Relaxed surfaces of Ba3ZnO4 (Pmm2)

Miller indices refer to the conventional cell with roughly a = 4.1 Å, b = 9.4 Å, c = 3.8 Å. A slab's termination, or an adsorbate's site, needn't be the most stable one. Unless it was free, the lattice is the bulk crystal's, which may come from another functional.

A (010) slab (6 Ba, 8 O and 2 Zn atoms), relaxed in r2SCAN with the first 6 atoms held:
16
Lattice="3.839 0 0 0 4.1352 0 0 0 31.8276" pbc="T T F"
Zn 3.811 0 12.58
O 0.191 2.068 12.58
Ba 1.92 2.068 14.539
O 3.634 0 14.568
Ba 3.817 0 17.259
O 1.773 2.068 17.259
Ba 3.807 0 7.949
O 1.71 2.068 8.042
O 3.69 0 10.56
Ba 1.931 2.068 10.632
O 3.64 0 19.951
Ba 1.947 2.068 19.979
Zn 3.786 0 21.928
O 0.315 2.068 21.963
O 3.399 0 23.838
Ba 1.83 2.068 23.948

A (120) slab (24 Ba, 32 O and 8 Zn atoms), relaxed in r2SCAN with the first 24 atoms held:
64
Lattice="7.678 0 0 0 12.4899 0 0 0 28.195" pbc="T T F"
O 3.634 1.248 12.316
O 7.473 1.248 12.316
O 0.191 4.107 12.548
O 4.03 4.107 12.548
O 1.773 10.352 12.548
O 5.612 10.352 12.548
O 3.634 6.967 12.781
O 7.473 6.967 12.781
Ba 1.92 2.639 13.846
Ba 5.759 2.639 13.846
Zn 3.811 5.476 14.097
Zn 7.65 5.476 14.097
Ba 3.817 11.721 14.097
Ba 7.656 11.721 14.097
Ba 1.92 8.314 14.349
Ba 5.759 8.314 14.349
O 3.634 3.986 15.414
O 7.473 3.986 15.414
O 1.773 0.601 15.647
O 5.612 0.601 15.647
O 0.191 6.845 15.647
O 4.03 6.845 15.647
O 3.634 9.705 15.879
O 7.473 9.705 15.879
O 4.021 1.762 7.08
O 0.124 4.87 7.726
Zn 3.868 0.23 7.899
Ba 6.293 2.978 8.046
Ba 2.359 3.562 8
Ba 7.602 7.278 7.964
O 3.728 11.425 9.081
O 0.753 2.381 9.522
O 4.396 3.64 9.674
O 1.715 7.573 9.693
O 5.792 7.602 9.674
O 7.491 11.199 9.78
Ba 3.77 9.011 10.319
Ba 1.716 12.388 10.563
Ba 5.658 12.26 10.797
Ba 7.617 9.105 11.072
Zn 0.182 2.734 11.226
Zn 3.934 2.713 11.196
Ba 5.705 5.677 11.207
Ba 1.934 5.738 11.293
Ba 5.773 5.214 16.902
Ba 1.866 5.276 16.988
Zn 0.095 8.24 16.999
Zn 4.021 8.219 16.969
Ba 3.778 1.848 17.123
Ba 1.819 11.183 17.398
Ba 5.555 11.055 17.632
Ba 7.609 1.942 17.876
O 3.652 12.244 18.415
O 1.953 3.351 18.52
O 5.554 3.38 18.502
O 0.557 7.313 18.521
O 4.592 8.571 18.673
O 7.567 12.018 19.114
Ba 2.454 7.975 20.149
Ba 3.763 3.674 20.231
Ba 6.198 7.391 20.195
Zn 0.029 10.723 20.296
O 3.963 6.083 20.469
O 0.182 9.191 21.115

A (101) slab (24 Ba, 32 O and 8 Zn atoms), relaxed in r2SCAN with the first 30 atoms held:
64
Lattice="5.6425 0 0 0 18.7188 0 0 0 27.0539" pbc="T T F"
O 0.558 1.989 11.83
O 0.558 7.371 11.83
O 0.558 11.348 11.83
O 0.558 16.73 11.83
O 3.34 4.68 11.872
O 3.34 14.039 11.872
Zn 0.438 0 11.959
Ba 3.24 1.96 11.98
Ba 0.433 4.68 11.964
Ba 3.24 7.4 11.98
Zn 0.438 9.359 11.959
Ba 3.24 11.319 11.98
Ba 0.433 14.039 11.964
Ba 3.24 16.759 11.98
O 1.804 0 13.527
O 1.804 9.359 13.527
O 3.589 1.989 14.643
O 3.589 7.371 14.643
O 3.589 11.348 14.643
O 3.589 16.73 14.643
O 0.728 4.68 14.686
O 0.728 14.039 14.686
Zn 3.468 0 14.773
Ba 0.628 1.96 14.794
Ba 3.464 4.68 14.777
Ba 0.628 7.4 14.794
Zn 3.468 9.359 14.773
Ba 0.628 11.319 14.794
Ba 3.464 14.039 14.777
Ba 0.628 16.759 14.794
O 1.367 0 8.471
O 2.841 7.556 9.079
O 2.841 11.163 9.079
Ba 0.241 2.017 9.153
Ba 3.134 4.653 9.193
Ba 0.25 7.326 9.192
Ba 0.25 11.392 9.192
Ba 3.134 14.066 9.193
Ba 0.241 16.702 9.153
Zn 3.009 0 9.309
O 3.147 2.271 9.332
Zn 3.12 9.359 9.257
O 3.147 16.447 9.332
O 0.333 4.922 9.386
O 0.333 13.796 9.386
O 4.423 0 10.662
O 4.544 9.359 10.663
O 4.759 0 16.391
O 5.006 9.359 16.398
O 3.721 4.468 17.337
O 0.95 7.013 17.339
O 0.95 11.706 17.339
O 3.721 14.251 17.337
Zn 0.767 0 17.492
Ba 0.789 4.675 17.489
Zn 0.897 9.359 17.524
Ba 0.789 14.044 17.489
O 1.123 1.801 17.613
Ba 3.674 2.041 17.585
Ba 3.661 7.368 17.611
Ba 3.661 11.35 17.611
Ba 3.674 16.678 17.585
O 1.123 16.918 17.613
O 2.491 9.359 18.415

A (111) slab (24 Ba, 32 O and 8 Zn atoms), relaxed in r2SCAN with the first 22 atoms held:
64
Lattice="10.1161 0 0 -2.9138 10.9024 0 0 0 26.5775" pbc="T T F"
Ba 2.881 0.321 11.946
O 2.2 2.972 11.858
Ba 1.424 5.773 11.946
O 0.743 8.423 11.858
O 7.13 3.175 12.096
O 5.673 8.627 12.096
O 5.44 0.876 12.592
O 3.983 6.327 12.592
Ba 4.661 3.733 12.745
Ba 3.204 9.184 12.745
Zn 7.213 1.475 13.289
Zn 5.756 6.926 13.289
O 9.12 1.86 13.737
O 7.663 7.311 13.737
Ba 8.287 4.702 13.873
Ba 6.83 10.153 13.873
Ba 1.424 2.636 14.64
O 0.743 5.286 14.553
Ba -0.033 8.087 14.64
O -0.714 10.737 14.553
O 7.13 0.039 14.79
O 5.673 5.49 14.79
O 0.644 3.493 7.679
Zn 9.411 2.466 8.027
Ba -1.561 10.631 8.404
Ba -0.543 5.815 8.535
O -0.72 8.429 8.696
O 8.314 1.497 8.951
Ba 2.798 3.486 9.253
Ba 1.632 8.758 9.334
O 3.419 0.636 9.415
O 2.091 6.143 9.469
O 7.116 6.211 9.66
Ba 5.975 1.441 9.949
Ba 4.688 6.723 10.009
O 5.143 4.04 10.156
O 3.93 9.754 10.156
Zn 7.122 4.571 10.621
Zn 5.69 10.017 10.617
O -2.651 10.58 10.791
O -0.86 4.907 10.967
Ba -1.847 7.883 11.129
Ba -0.433 2.402 11.239
Ba 3.243 6.008 15.31
Ba 4.669 0.603 15.443
O 3.712 3.421 15.57
O 2.582 8.675 15.715
Zn 4.332 9.312 15.941
Zn 5.772 3.886 16.044
O 6.131 9.432 16.341
O 7.843 4.297 16.404
Ba 8.201 1.694 16.611
Ba 6.91 6.927 16.669
O 0.76 2.133 17.079
O 5.789 2.284 17.075
O -0.502 7.593 17.137
Ba -1.704 10.513 17.187
Ba 0.047 4.914 17.295
O 4.569 7.003 17.755
O 0.638 10.813 17.815
Ba 3.371 2.538 18.081
Ba 1.542 8.631 18.12
Zn 3.515 5.906 18.576
O 2.187 4.829 18.863

A (100) slab (18 Ba, 24 O and 6 Zn atoms), relaxed in r2SCAN:
48
Lattice="7.678 0 0 0 9.3594 0 0 0 28.2056" pbc="T T F"
O 3.728 1.847 8.028
O 3.728 7.512 8.028
Zn 3.79 0 8.068
Ba 3.717 4.68 8.154
Ba 5.773 1.952 9.929
Ba 5.773 7.408 9.929
O 0.152 0 10.027
Ba 1.965 1.934 10.029
O 5.402 4.68 9.973
Ba 1.965 7.426 10.029
O 2.028 4.68 10.055
O 4.14 0 10.177
Ba 0.017 4.68 11.9
Zn 7.619 0 12.01
O 7.41 2.058 12.01
O 7.41 7.301 12.01
Zn 3.828 0 12.134
O 3.589 2.005 12.062
Ba 3.831 4.68 12.131
O 3.589 7.355 12.062
O 0.172 0 14.036
O 1.727 4.68 13.965
Ba 1.897 1.997 14.114
Ba 5.736 1.997 14.092
Ba 1.897 7.362 14.114
Ba 5.736 7.362 14.092
O 4.011 0 14.17
O 5.566 4.68 14.241
Zn 7.667 0 16.072
O 7.428 2.005 16.143
Ba 7.67 4.68 16.075
O 7.428 7.355 16.143
Zn 3.78 0 16.196
O 3.571 2.058 16.196
O 3.571 7.301 16.196
Ba 3.856 4.68 16.305
O 0.301 0 18.029
O 3.991 0 18.179
Ba 5.804 1.934 18.176
O 1.563 4.68 18.233
O 5.867 4.68 18.151
Ba 5.804 7.426 18.176
Ba 1.934 1.952 18.277
Ba 1.934 7.408 18.277
Zn 7.629 0 20.137
Ba 7.556 4.68 20.052
O 7.567 1.847 20.177
O 7.567 7.512 20.177
